Relaxed surfaces of NaNi6Ge4 (R-3m)

Miller indices refer to the conventional cell with roughly a = 5.1 Å, c = 19.9 Å. A slab's termination, or an adsorbate's site, needn't be the most stable one. Unless it was free, the lattice is the bulk crystal's, which may come from another functional.

A (0001) slab with H added as an adsorbate (32 Ge, 1 H, 8 Na and 48 Ni atoms), relaxed in r2SCAN with the first 50 atoms held:
89
Lattice="4.9914 8.6454 0 -4.9914 8.6454 0 0 0 27.7314" pbc="T T F"
Na 0 0.036 5.662
Na 0 8.681 5.662
Ge 0 2.974 6.46
Ge -2.496 7.118 6.465
Ge 2.496 7.118 6.465
Ge 0 11.62 6.46
Ni -2.496 8.698 8.224
Ni 2.496 8.698 8.224
Ni -3.697 10.775 8.236
Ni -1.294 10.775 8.236
Ni 1.294 10.775 8.236
Ni 3.697 10.775 8.236
Ni 0 4.388 8.27
Ni -1.194 6.457 8.258
Ni 1.194 6.457 8.258
Ni 0 13.033 8.27
Ni -1.194 15.103 8.258
Ni 1.194 15.103 8.258
Ge -2.496 12.957 8.494
Ge 2.496 12.957 8.494
Ge 0 0.01 8.609
Ge 0 8.655 8.609
Ge 0 2.872 10.051
Ge -2.496 7.215 10.053
Ge 2.496 7.215 10.053
Ge 0 11.518 10.051
Ni -1.235 5.05 10.631
Ni 1.235 5.05 10.631
Ni 0 7.184 10.647
Ni -2.496 11.513 10.637
Ni 2.496 11.513 10.637
Ni -1.235 13.695 10.631
Ni 1.235 13.695 10.631
Ni 0 15.829 10.647
Ni -3.726 9.377 10.653
Ni -1.265 9.377 10.653
Ni 1.265 9.377 10.653
Ni 3.726 9.377 10.653
Na 0 2.885 12.614
Ge -2.496 4.327 12.569
Ge 2.496 4.327 12.569
Na -2.496 7.202 12.617
Na 2.496 7.202 12.617
Ge 0 8.641 12.572
Na 0 11.53 12.614
Ge 0 17.287 12.572
Ge 0 5.759 12.663
Ge -2.496 10.091 12.66
Ge 2.496 10.091 12.66
Ge 0 14.404 12.663
Ni -1.26 5.037 14.604
Ni 1.26 5.037 14.604
Ni 0 7.219 14.598
Ni -3.762 9.355 14.592
Ni -1.229 9.355 14.574
Ni 1.229 9.355 14.574
Ni 3.762 9.355 14.592
Ni -2.496 11.55 14.581
Ni 2.496 11.55 14.581
Ni -1.262 13.683 14.597
Ni 1.262 13.683 14.597
Ni 0 15.866 14.607
Ge 0 2.858 15.181
Ge -2.511 7.223 15.182
Ge 2.511 7.223 15.182
Ge 0 11.518 15.169
Ge -2.48 10.086 16.597
Ge 2.48 10.086 16.597
Ge 0 5.775 16.715
Ge 0 14.402 16.708
Ni -1.303 3.624 16.976
Ni 1.303 3.624 16.976
Ni -2.487 5.7 16.96
Ni 2.487 5.7 16.96
Ni -1.198 7.969 16.986
Ni 1.198 7.969 16.986
Ni 0 10.048 17.008
Ni -1.3 12.281 16.966
Ni 1.3 12.281 16.966
Ni 0 1.407 17.066
Ni -3.767 7.935 17.063
Ni 3.767 7.935 17.063
H 0 17.286 17.992
Ge 0 3.083 18.787
Ge -2.351 7.058 18.788
Ge 2.351 7.058 18.788
Ge 0 11.638 18.761
Na -2.466 10.067 19.521
Na 2.466 10.067 19.521

A (0001) slab with H added as an adsorbate (32 Ge, 1 H, 8 Na and 48 Ni atoms), relaxed in r2SCAN with the first 50 atoms held:
89
Lattice="4.9914 8.6454 0 -4.9914 8.6454 0 0 0 27.7314" pbc="T T F"
Na 0 0.036 5.662
Na 0 8.681 5.662
Ge 0 2.974 6.46
Ge -2.496 7.118 6.465
Ge 2.496 7.118 6.465
Ge 0 11.62 6.46
Ni -2.496 8.698 8.224
Ni 2.496 8.698 8.224
Ni -3.697 10.775 8.236
Ni -1.294 10.775 8.236
Ni 1.294 10.775 8.236
Ni 3.697 10.775 8.236
Ni 0 4.388 8.27
Ni -1.194 6.457 8.258
Ni 1.194 6.457 8.258
Ni 0 13.033 8.27
Ni -1.194 15.103 8.258
Ni 1.194 15.103 8.258
Ge -2.496 12.957 8.494
Ge 2.496 12.957 8.494
Ge 0 0.01 8.609
Ge 0 8.655 8.609
Ge 0 2.872 10.051
Ge -2.496 7.215 10.053
Ge 2.496 7.215 10.053
Ge 0 11.518 10.051
Ni -1.235 5.05 10.631
Ni 1.235 5.05 10.631
Ni 0 7.184 10.647
Ni -2.496 11.513 10.637
Ni 2.496 11.513 10.637
Ni -1.235 13.695 10.631
Ni 1.235 13.695 10.631
Ni 0 15.829 10.647
Ni -3.726 9.377 10.653
Ni -1.265 9.377 10.653
Ni 1.265 9.377 10.653
Ni 3.726 9.377 10.653
Na 0 2.885 12.614
Ge -2.496 4.327 12.569
Ge 2.496 4.327 12.569
Na -2.496 7.202 12.617
Na 2.496 7.202 12.617
Ge 0 8.641 12.572
Na 0 11.53 12.614
Ge 0 17.287 12.572
Ge 0 5.759 12.663
Ge -2.496 10.091 12.66
Ge 2.496 10.091 12.66
Ge 0 14.404 12.663
Ni -1.261 5.034 14.597
Ni 1.261 5.037 14.618
Ni -0.001 7.22 14.59
Ni -3.762 9.355 14.574
Ni -1.229 9.355 14.574
Ni 1.233 9.356 14.588
Ni 3.759 9.356 14.588
Ni -2.496 11.55 14.603
Ni 2.496 11.545 14.596
Ni -1.261 13.683 14.618
Ni 1.261 13.679 14.597
Ni 0.001 15.866 14.59
Ge 0.009 2.877 15.18
Ge -2.496 7.217 15.174
Ge 2.496 7.202 15.18
Ge -0.009 11.523 15.18
Ge -2.496 10.057 16.598
Ge 2.496 10.075 16.642
Ge -0.018 5.785 16.705
Ge 0.018 14.431 16.705
Ni -2.496 5.695 16.949
Ni 0.01 1.383 17.001
Ni -1.301 3.626 16.974
Ni 1.279 3.623 17.033
Ni 2.496 5.732 17.027
Ni -3.783 7.949 16.999
Ni -1.209 7.949 16.999
Ni 1.194 7.959 16.985
Ni 3.797 7.959 16.985
Ni -0.01 10.028 17.001
Ni -1.279 12.269 17.033
Ni 1.301 12.271 16.974
H 2.496 4.328 17.958
Ge -0.087 2.896 18.78
Ge -2.496 7.082 18.771
Ge 2.496 7.261 18.781
Ge 0.087 11.541 18.78
Na -2.496 9.992 19.529
Na 2.496 10.074 19.713

A (0001) slab with CO added as an adsorbate (1 C, 32 Ge, 8 Na, 48 Ni and 1 O atoms), relaxed in r2SCAN with the first 50 atoms held:
90
Lattice="4.9914 8.6454 0 -4.9914 8.6454 0 0 0 27.7314" pbc="T T F"
Na 0 0.036 5.662
Na 0 8.681 5.662
Ge 0 2.974 6.46
Ge -2.496 7.118 6.465
Ge 2.496 7.118 6.465
Ge 0 11.62 6.46
Ni -2.496 8.698 8.224
Ni 2.496 8.698 8.224
Ni -3.697 10.775 8.236
Ni -1.294 10.775 8.236
Ni 1.294 10.775 8.236
Ni 3.697 10.775 8.236
Ni 0 4.388 8.27
Ni -1.194 6.457 8.258
Ni 1.194 6.457 8.258
Ni 0 13.033 8.27
Ni -1.194 15.103 8.258
Ni 1.194 15.103 8.258
Ge -2.496 12.957 8.494
Ge 2.496 12.957 8.494
Ge 0 0.01 8.609
Ge 0 8.655 8.609
Ge 0 2.872 10.051
Ge -2.496 7.215 10.053
Ge 2.496 7.215 10.053
Ge 0 11.518 10.051
Ni -1.235 5.05 10.631
Ni 1.235 5.05 10.631
Ni 0 7.184 10.647
Ni -2.496 11.513 10.637
Ni 2.496 11.513 10.637
Ni -1.235 13.695 10.631
Ni 1.235 13.695 10.631
Ni 0 15.829 10.647
Ni -3.726 9.377 10.653
Ni -1.265 9.377 10.653
Ni 1.265 9.377 10.653
Ni 3.726 9.377 10.653
Na 0 2.885 12.614
Ge -2.496 4.327 12.569
Ge 2.496 4.327 12.569
Na -2.496 7.202 12.617
Na 2.496 7.202 12.617
Ge 0 8.641 12.572
Na 0 11.53 12.614
Ge 0 17.287 12.572
Ge 0 5.759 12.663
Ge -2.496 10.091 12.66
Ge 2.496 10.091 12.66
Ge 0 14.404 12.663
Ni -1.261 5.036 14.592
Ni 1.261 5.036 14.592
Ni -3.757 9.351 14.573
Ni -1.226 9.352 14.628
Ni 1.226 9.352 14.628
Ni 3.757 9.351 14.573
Ni -2.493 11.547 14.581
Ni 2.493 11.547 14.581
Ni -1.262 13.684 14.598
Ni 1.262 13.684 14.598
Ni 0 15.865 14.599
Ni 0 7.22 14.665
Ge 0 2.876 15.17
Ge -2.485 7.221 15.183
Ge 2.485 7.221 15.183
Ge 0 11.535 15.163
Ge -2.533 10.092 16.605
Ge 2.533 10.092 16.605
Ge 0 5.715 16.705
Ge 0 14.42 16.689
Ni -2.477 5.687 16.944
Ni 2.477 5.687 16.944
Ni 0 1.378 16.988
Ni -1.285 3.609 16.993
Ni 1.285 3.609 16.993
Ni -3.787 7.956 16.987
Ni 3.787 7.956 16.987
Ni -1.318 12.263 16.951
Ni 1.318 12.263 16.951
Ni 0 10.059 17.084
Ni -1.213 7.939 17.164
Ni 1.213 7.939 17.164
C 0 8.68 18.432
Ge 0 2.878 18.784
Ge -2.806 6.936 18.814
Ge 2.806 6.936 18.814
Ge 0 12.038 18.79
O 0 8.873 19.638
Na -2.278 9.976 19.586
Na 2.278 9.976 19.586

A (0001) slab (32 Ge, 8 Na and 48 Ni atoms), relaxed in r2SCAN with the first 50 atoms held:
88
Lattice="4.9914 8.6454 0 -4.9914 8.6454 0 0 0 27.7314" pbc="T T F"
Na 0 0.036 5.662
Na 0 8.681 5.662
Ge 0 2.974 6.46
Ge -2.496 7.118 6.465
Ge 2.496 7.118 6.465
Ge 0 11.62 6.46
Ni -2.496 8.698 8.224
Ni 2.496 8.698 8.224
Ni -3.697 10.775 8.236
Ni -1.294 10.775 8.236
Ni 1.294 10.775 8.236
Ni 3.697 10.775 8.236
Ni 0 4.388 8.27
Ni -1.194 6.457 8.258
Ni 1.194 6.457 8.258
Ni 0 13.033 8.27
Ni -1.194 15.103 8.258
Ni 1.194 15.103 8.258
Ge -2.496 12.957 8.494
Ge 2.496 12.957 8.494
Ge 0 0.01 8.609
Ge 0 8.655 8.609
Ge 0 2.872 10.051
Ge -2.496 7.215 10.053
Ge 2.496 7.215 10.053
Ge 0 11.518 10.051
Ni -1.235 5.05 10.631
Ni 1.235 5.05 10.631
Ni 0 7.184 10.647
Ni -2.496 11.513 10.637
Ni 2.496 11.513 10.637
Ni -1.235 13.695 10.631
Ni 1.235 13.695 10.631
Ni 0 15.829 10.647
Ni -3.726 9.377 10.653
Ni -1.265 9.377 10.653
Ni 1.265 9.377 10.653
Ni 3.726 9.377 10.653
Na 0 2.885 12.614
Ge -2.496 4.327 12.569
Ge 2.496 4.327 12.569
Na -2.496 7.202 12.617
Na 2.496 7.202 12.617
Ge 0 8.641 12.572
Na 0 11.53 12.614
Ge 0 17.287 12.572
Ge 0 5.759 12.663
Ge -2.496 10.091 12.66
Ge 2.496 10.091 12.66
Ge 0 14.404 12.663
Ni -1.26 5.032 14.6
Ni 1.26 5.032 14.6
Ni 0 7.215 14.595
Ni -3.76 9.352 14.578
Ni -1.231 9.351 14.578
Ni 1.231 9.351 14.578
Ni 3.76 9.352 14.578
Ni -2.494 11.545 14.586
Ni 2.494 11.545 14.586
Ni -1.26 13.679 14.599
Ni 1.26 13.679 14.599
Ni 0 15.862 14.594
Ge 0 2.868 15.18
Ge -2.495 7.212 15.182
Ge 2.495 7.212 15.182
Ge 0 11.51 15.182
Ge -2.495 10.071 16.62
Ge 2.495 10.071 16.62
Ge 0 5.77 16.736
Ge 0 14.416 16.733
Ni 0 1.38 17.005
Ni -1.302 3.621 16.976
Ni 1.302 3.621 16.976
Ni -2.491 5.693 16.957
Ni 2.491 5.693 16.957
Ni -3.791 7.949 16.997
Ni 3.791 7.949 16.997
Ni -1.202 7.954 17
Ni 1.202 7.954 17
Ni 0 10.032 17.014
Ni -1.302 12.273 16.973
Ni 1.302 12.273 16.973
Ge 0 2.956 18.767
Ge -2.496 7.1 18.77
Ge 2.496 7.1 18.77
Ge 0 11.62 18.765
Na -2.483 10.041 19.564
Na 2.483 10.041 19.564

A (01-12) slab (24 Ge, 6 Na and 36 Ni atoms), relaxed in r2SCAN:
66
Lattice="7.0697 0 0 0 9.9829 0 0 0 26.6618" pbc="T T F"
Na 6.774 0.001 6.879
Ni 1.944 2.456 8.283
Ni 1.944 7.527 8.281
Ge 2.435 0 8.351
Ge 2.361 4.991 8.392
Ge 6.594 2.523 8.584
Ge 6.593 7.459 8.58
Ni 4.424 1.32 8.753
Ni 4.364 3.668 8.775
Ni 4.365 6.315 8.775
Ni 4.425 8.663 8.753
Ge 5.955 4.991 9.811
Ge 5.943 0 9.895
Ni 0.944 1.227 10.231
Ni 0.944 3.767 10.189
Ni 0.943 6.217 10.185
Ni 0.944 8.756 10.225
Ge 2.934 2.494 10.381
Ge 2.934 7.489 10.381
Ni 3.409 0.001 10.616
Ni 3.396 4.99 10.638
Na 5.368 2.509 11.294
Na 5.367 7.474 11.292
Ni 0.054 4.996 12.081
Ni 0.058 9.978 12.106
Ge 0.628 2.498 12.42
Ge 0.629 7.485 12.41
Ge 4.767 -0.001 12.638
Ni 2.642 1.228 12.577
Ni 2.641 3.765 12.588
Ge 4.775 4.992 12.637
Ni 2.646 6.216 12.587
Ni 2.647 8.757 12.575
Ge 4.078 2.495 14.025
Ge 4.086 7.488 14.023
Ni 6.207 1.271 14.075
Ni 6.212 3.722 14.073
Ni 6.211 6.259 14.085
Ni 6.207 8.713 14.087
Ge 1.156 4.989 14.242
Ge 1.154 0.003 14.252
Ni 1.73 2.491 14.581
Ni 1.726 7.492 14.555
Na 3.486 0.013 15.37
Na 3.485 4.978 15.367
Ni 5.457 2.497 16.024
Ni 5.444 7.486 16.046
Ge 5.919 4.993 16.281
Ge 5.919 9.981 16.281
Ni 0.84 6.26 16.431
Ni 0.84 8.714 16.437
Ni 0.84 1.271 16.477
Ni 0.84 3.721 16.473
Ge 2.91 7.487 16.767
Ge 2.898 2.496 16.851
Ni 4.488 1.172 17.887
Ni 4.489 3.819 17.886
Ni 4.429 6.167 17.909
Ni 4.428 8.807 17.909
Ge 2.26 0.028 18.082
Ge 2.259 4.964 18.078
Ge 6.492 2.496 18.27
Ge 6.418 7.487 18.311
Ni 6.909 5.032 18.379
Ni 6.909 9.943 18.381
Na 2.079 7.486 19.783

A (01-12) slab with H added as an adsorbate (24 Ge, 1 H, 6 Na and 36 Ni atoms), relaxed in r2SCAN with the first 33 atoms held:
67
Lattice="7.0697 0 0 0 9.9829 0 0 0 26.6618" pbc="T T F"
Na 6.774 0.001 5.629
Ni 1.944 2.456 7.033
Ni 1.944 7.527 7.031
Ge 2.435 0 7.101
Ge 2.361 4.991 7.142
Ge 6.594 2.523 7.334
Ge 6.593 7.459 7.33
Ni 4.424 1.32 7.503
Ni 4.364 3.668 7.525
Ni 4.365 6.315 7.525
Ni 4.425 8.663 7.503
Ge 5.943 0 8.645
Ge 5.955 4.991 8.561
Ni 0.944 3.767 8.939
Ni 0.943 6.217 8.935
Ni 0.944 1.227 8.981
Ni 0.944 8.756 8.975
Ge 2.934 2.494 9.131
Ge 2.934 7.489 9.131
Ni 3.409 0.001 9.366
Ni 3.396 4.99 9.388
Na 5.368 2.509 10.044
Na 5.367 7.474 10.042
Ni 0.054 4.996 10.831
Ni 0.058 9.978 10.856
Ge 0.628 2.498 11.17
Ge 0.629 7.485 11.16
Ni 2.642 1.228 11.327
Ni 2.641 3.765 11.338
Ni 2.646 6.216 11.337
Ni 2.647 8.757 11.325
Ge 4.767 -0.001 11.388
Ge 4.775 4.992 11.387
Ni 6.214 1.28 12.802
Ge 4.079 2.49 12.77
Ni 6.212 3.731 12.838
Ge 4.089 7.494 12.767
Ni 6.216 8.71 12.818
Ni 6.211 6.255 12.852
Ge 1.161 0.003 12.998
Ge 1.166 4.99 12.986
Ni 1.733 2.461 13.335
Ni 1.731 7.504 13.305
Na 3.493 4.978 14.125
Na 3.476 0.014 14.151
Ni 5.439 2.46 14.772
Ni 5.422 7.537 14.794
Ge 5.941 0.014 14.97
Ge 5.932 4.995 15.032
Ni 0.879 3.738 15.202
Ni 0.863 6.263 15.18
Ni 0.837 8.718 15.193
Ni 0.842 1.284 15.28
Ge 2.925 7.504 15.535
Ge 2.92 2.475 15.626
Ni 4.505 3.822 16.642
Ni 4.542 1.181 16.711
Ni 4.448 6.175 16.663
Ni 4.449 8.807 16.738
Ge 2.207 0.01 16.875
Ge 2.288 4.961 16.852
Ge 6.544 2.569 16.976
Ge 6.478 7.429 16.998
Ni 6.953 5.021 17.124
Ni 6.824 9.91 17.143
H 5.248 9.974 17.74
Na 2.091 7.47 18.571

A (01-12) slab with H added as an adsorbate (24 Ge, 1 H, 6 Na and 36 Ni atoms), relaxed in r2SCAN with the first 33 atoms held:
67
Lattice="7.0697 0 0 0 9.9829 0 0 0 26.6618" pbc="T T F"
Na 6.774 0.001 5.629
Ni 1.944 2.456 7.033
Ni 1.944 7.527 7.031
Ge 2.435 0 7.101
Ge 2.361 4.991 7.142
Ge 6.594 2.523 7.334
Ge 6.593 7.459 7.33
Ni 4.424 1.32 7.503
Ni 4.364 3.668 7.525
Ni 4.365 6.315 7.525
Ni 4.425 8.663 7.503
Ge 5.943 0 8.645
Ge 5.955 4.991 8.561
Ni 0.944 3.767 8.939
Ni 0.943 6.217 8.935
Ni 0.944 1.227 8.981
Ni 0.944 8.756 8.975
Ge 2.934 2.494 9.131
Ge 2.934 7.489 9.131
Ni 3.409 0.001 9.366
Ni 3.396 4.99 9.388
Na 5.368 2.509 10.044
Na 5.367 7.474 10.042
Ni 0.054 4.996 10.831
Ni 0.058 9.978 10.856
Ge 0.628 2.498 11.17
Ge 0.629 7.485 11.16
Ni 2.642 1.228 11.327
Ni 2.641 3.765 11.338
Ni 2.646 6.216 11.337
Ni 2.647 8.757 11.325
Ge 4.767 -0.001 11.388
Ge 4.775 4.992 11.387
Ni 6.213 1.271 12.829
Ge 4.085 2.494 12.767
Ni 6.218 3.722 12.828
Ni 6.213 6.255 12.839
Ge 4.093 7.488 12.764
Ni 6.208 8.717 12.841
Ge 1.158 0.004 13.003
Ge 1.16 4.988 12.993
Ni 1.733 2.491 13.33
Ni 1.71 7.493 13.289
Na 3.494 0.025 14.124
Na 3.493 4.965 14.122
Ni 5.44 2.497 14.773
Ni 5.43 7.485 14.804
Ge 5.917 5.024 15.058
Ge 5.917 9.95 15.058
Ni 0.832 1.272 15.213
Ni 0.832 3.719 15.209
Ni 0.875 6.256 15.191
Ni 0.877 8.718 15.198
Ge 2.95 7.486 15.445
Ge 2.908 2.496 15.598
Ni 4.491 1.136 16.63
Ni 4.491 3.856 16.63
Ge 2.253 0.055 16.847
Ge 2.252 4.937 16.843
Ni 4.38 6.225 16.812
Ni 4.38 8.749 16.811
Ge 6.488 2.496 17.01
Ge 6.504 7.486 17.013
Ni 6.927 5.015 17.142
Ni 6.926 9.959 17.144
H 4.122 7.488 17.797
Na 1.983 7.486 18.591

A (01-12) slab with H added as an adsorbate (24 Ge, 1 H, 6 Na and 36 Ni atoms), relaxed in r2SCAN with the first 33 atoms held:
67
Lattice="7.0697 0 0 0 9.9829 0 0 0 26.6618" pbc="T T F"
Na 6.774 0.001 5.629
Ni 1.944 2.456 7.033
Ni 1.944 7.527 7.031
Ge 2.435 0 7.101
Ge 2.361 4.991 7.142
Ge 6.594 2.523 7.334
Ge 6.593 7.459 7.33
Ni 4.424 1.32 7.503
Ni 4.364 3.668 7.525
Ni 4.365 6.315 7.525
Ni 4.425 8.663 7.503
Ge 5.943 0 8.645
Ge 5.955 4.991 8.561
Ni 0.944 3.767 8.939
Ni 0.943 6.217 8.935
Ni 0.944 1.227 8.981
Ni 0.944 8.756 8.975
Ge 2.934 2.494 9.131
Ge 2.934 7.489 9.131
Ni 3.409 0.001 9.366
Ni 3.396 4.99 9.388
Na 5.368 2.509 10.044
Na 5.367 7.474 10.042
Ni 0.054 4.996 10.831
Ni 0.058 9.978 10.856
Ge 0.628 2.498 11.17
Ge 0.629 7.485 11.16
Ni 2.642 1.228 11.327
Ni 2.641 3.765 11.338
Ni 2.646 6.216 11.337
Ni 2.647 8.757 11.325
Ge 4.767 -0.001 11.388
Ge 4.775 4.992 11.387
Ni 6.214 1.265 12.839
Ge 4.083 2.492 12.767
Ni 6.21 3.72 12.824
Ni 6.209 6.259 12.834
Ge 4.088 7.49 12.763
Ni 6.214 8.717 12.85
Ge 1.16 0.001 13.003
Ge 1.154 4.989 12.985
Ni 1.737 2.506 13.327
Ni 1.732 7.488 13.301
Na 3.505 0.011 14.111
Na 3.48 4.979 14.11
Ni 5.441 2.489 14.775
Ni 5.422 7.489 14.789
Ge 5.904 4.992 15.031
Ge 5.912 9.972 15.125
Ni 0.831 1.266 15.195
Ni 0.824 3.718 15.22
Ni 0.824 6.253 15.16
Ni 0.831 8.708 15.177
Ge 2.891 7.47 15.524
Ge 2.886 2.514 15.6
Ni 4.487 3.818 16.647
Ni 4.461 1.187 16.654
Ni 4.419 6.166 16.67
Ni 4.39 8.794 16.667
Ge 2.269 0.046 16.806
Ge 2.247 4.971 16.826
Ge 6.49 2.48 17.013
Ge 6.407 7.498 17.038
Ni 6.903 5.039 17.124
Ni 7.026 9.95 17.218
H 1.129 9.956 18.309
Na 2.009 7.528 18.567

A (01-12) slab with CO added as an adsorbate (1 C, 24 Ge, 6 Na, 36 Ni and 1 O atoms), relaxed in r2SCAN with the first 33 atoms held:
68
Lattice="7.0697 0 0 0 9.9829 0 0 0 26.6618" pbc="T T F"
Na 6.774 0.001 5.629
Ni 1.944 2.456 7.033
Ni 1.944 7.527 7.031
Ge 2.435 0 7.101
Ge 2.361 4.991 7.142
Ge 6.594 2.523 7.334
Ge 6.593 7.459 7.33
Ni 4.424 1.32 7.503
Ni 4.364 3.668 7.525
Ni 4.365 6.315 7.525
Ni 4.425 8.663 7.503
Ge 5.943 0 8.645
Ge 5.955 4.991 8.561
Ni 0.944 3.767 8.939
Ni 0.943 6.217 8.935
Ni 0.944 1.227 8.981
Ni 0.944 8.756 8.975
Ge 2.934 2.494 9.131
Ge 2.934 7.489 9.131
Ni 3.409 0.001 9.366
Ni 3.396 4.99 9.388
Na 5.368 2.509 10.044
Na 5.367 7.474 10.042
Ni 0.054 4.996 10.831
Ni 0.058 9.978 10.856
Ge 0.628 2.498 11.17
Ge 0.629 7.485 11.16
Ni 2.642 1.228 11.327
Ni 2.641 3.765 11.338
Ni 2.646 6.216 11.337
Ni 2.647 8.757 11.325
Ge 4.767 -0.001 11.388
Ge 4.775 4.992 11.387
Ni 6.213 1.288 12.796
Ge 4.073 2.488 12.775
Ni 6.208 3.737 12.842
Ge 4.088 7.503 12.765
Ni 6.228 8.712 12.818
Ni 6.208 6.255 12.861
Ge 1.166 0.009 12.992
Ge 1.17 4.989 12.975
Ni 1.729 2.436 13.345
Ni 1.735 7.5 13.296
Na 3.486 4.978 14.14
Na 3.458 0.022 14.193
Ni 5.415 2.452 14.77
Ni 5.391 7.57 14.783
Ge 5.942 0.035 14.959
Ge 5.929 4.994 15.036
Ni 0.901 3.762 15.177
Ni 0.859 6.272 15.158
Ni 0.818 8.729 15.159
Ni 0.831 1.303 15.351
Ge 2.905 7.521 15.565
Ge 2.918 2.455 15.688
Ni 4.49 3.839 16.652
Ni 4.462 6.198 16.659
Ni 4.642 1.208 16.797
Ni 4.471 8.83 16.755
Ge 6.572 2.674 16.949
Ge 2.299 5.001 16.872
Ge 2.144 9.966 16.927
Ge 6.532 7.403 16.954
Ni 6.986 5.048 17.126
Ni 6.758 9.836 17.187
C 5.181 9.976 18.229
Na 2.254 7.54 18.719
O 4.883 9.916 19.376

A (01-12) slab with CO added as an adsorbate (1 C, 24 Ge, 6 Na, 36 Ni and 1 O atoms), relaxed in r2SCAN with the first 33 atoms held:
68
Lattice="7.0697 0 0 0 9.9829 0 0 0 26.6618" pbc="T T F"
Na 6.774 0.001 5.629
Ni 1.944 2.456 7.033
Ni 1.944 7.527 7.031
Ge 2.435 0 7.101
Ge 2.361 4.991 7.142
Ge 6.594 2.523 7.334
Ge 6.593 7.459 7.33
Ni 4.424 1.32 7.503
Ni 4.364 3.668 7.525
Ni 4.365 6.315 7.525
Ni 4.425 8.663 7.503
Ge 5.943 0 8.645
Ge 5.955 4.991 8.561
Ni 0.944 3.767 8.939
Ni 0.943 6.217 8.935
Ni 0.944 1.227 8.981
Ni 0.944 8.756 8.975
Ge 2.934 2.494 9.131
Ge 2.934 7.489 9.131
Ni 3.409 0.001 9.366
Ni 3.396 4.99 9.388
Na 5.368 2.509 10.044
Na 5.367 7.474 10.042
Ni 0.054 4.996 10.831
Ni 0.058 9.978 10.856
Ge 0.628 2.498 11.17
Ge 0.629 7.485 11.16
Ni 2.642 1.228 11.327
Ni 2.641 3.765 11.338
Ni 2.646 6.216 11.337
Ni 2.647 8.757 11.325
Ge 4.767 -0.001 11.388
Ge 4.775 4.992 11.387
Ni 6.222 1.266 12.829
Ge 4.083 2.49 12.77
Ni 6.21 3.724 12.815
Ni 6.211 6.26 12.822
Ge 4.086 7.493 12.763
Ni 6.222 8.722 12.848
Ge 1.162 0.004 13.014
Ge 1.16 4.99 12.974
Ni 1.734 2.45 13.339
Ni 1.723 7.535 13.317
Na 3.522 0.012 14.108
Na 3.486 4.978 14.108
Ni 5.475 2.489 14.758
Ni 5.444 7.485 14.769
Ge 5.916 4.992 15.023
Ge 5.933 9.974 15.117
Ni 0.857 3.739 15.179
Ni 0.848 6.248 15.151
Ni 0.837 1.267 15.288
Ni 0.838 8.717 15.261
Ge 2.911 7.484 15.514
Ge 2.9 2.499 15.594
Ni 4.507 1.197 16.625
Ni 4.484 3.82 16.628
Ni 4.443 8.788 16.638
Ni 4.43 6.17 16.652
Ge 2.343 0.044 16.837
Ge 2.276 4.963 16.835
Ge 6.521 2.574 16.962
Ge 6.458 7.424 16.974
Ni 6.948 5.019 17.119
Ni 7.05 9.926 17.332
Na 2.07 7.503 18.556
C 6.889 0.035 19.06
O 6.755 0.071 20.202
